Relaxed crystal structures

MnFeCo2As2 (P21/m), relaxed in PBE:
{"group": "P2_1/m", "cell": {"a": 6.03, "b": 3.643, "c": 6.891, "beta": 89.53}, "sites": [["Mn", "2e", 0.0333, 0.25, 0.6737], ["Fe", "2e", 0.5303, 0.25, 0.835], ["Co", "2e", 0.1397, 0.25, 0.0632], ["Co", "2e", 0.6427, 0.25, 0.4379], ["As", "2e", 0.7538, 0.25, 0.1208], ["As", "2e", 0.2659, 0.25, 0.371]]}
